Computed properties of BaInO6I (P312)

BaInO6I was modelled from RaAlO6I (P312; itself a constructed crystal) by replacing Al by In, then replacing Ra by Ba.

Our DFT code relaxed the cell in r2SCAN, with our DFT code's soft PAW datasets, plane waves to 540 eV, Gaussian smearing of 0.02 eV. A copy was also relaxed with the hybrid HSE06 (VASP) and PBEsol (our DFT code).

Computing times, on virtual CPUs of a shared AMD EPYC server
Method | k-points | One run
r2SCAN (our DFT code) | 5×5×4 | 36 s on 1 CPU
PBEsol (our DFT code) | 5×5×4 | 27 s on 1 CPU
r2SCAN+D3(BJ)-ATM (our DFT code) | 5×5×4 | 15 s on 1 CPU
B3LYP (our DFT code) | 3×3×3 | 67 s on 1 CPU
HSE06 (VASP) | 3×3×3 | not given
One run is the wall time to compute the 9-atom cell from scratch, at fixed geometry with those k-points, plus any analysis of its bands, orbitals and charges, which differs between methods. Semilocal runs correct the energies, forces and stresses of B3LYP (our DFT code) and HSE06 (VASP) for a coarse k-mesh, and a single run's time leaves them out.

Spin-orbit coupling is left out of the properties listed below, though the crystal holds I. The formation energy's elemental references include the I2 molecule. The HSE06 k-mesh is coarse, which can put its gap about 0.05 eV off.

The crystal is trigonal (P312). Its primitive cell in JSON:
{"lattice_angstrom": [[5.4413, 0.0, 0.0], [-2.7207, 4.7123, 0.0], [0.0, 0.0, 5.6775]], "species": ["O", "O", "O", "O", "O", "O", "In", "I", "Ba"], "fractional": [[0.3972, 0.0377, 0.6929], [0.9623, 0.3595, 0.6929], [0.6405, 0.6028, 0.6929], [0.9623, 0.6028, 0.3071], [0.6405, 0.0377, 0.3071], [0.3972, 0.3595, 0.3071], [0.3333, 0.6667, 0.5], [0.6667, 0.3333, 0.5], [0.0, 0.0, 0.0]]}

Property | r2SCAN | HSE06 | PBEsol
Band gap (eV) | 2.99 | 4.23 | 2.30
Formation energy (eV/atom) | −1.551 | −1.455 | −1.478
Volume per atom (Å³) | 16.18 | 16.07 | 16.05
Mean static permittivity | 9.5 | n/a | 10.3
Bulk modulus (GPa) | n/a | n/a | 83

In r2SCAN the gap is indirect; the valence edge is mainly O p.

At 0 K, r2SCAN finds no imaginary vibration at the zone centre.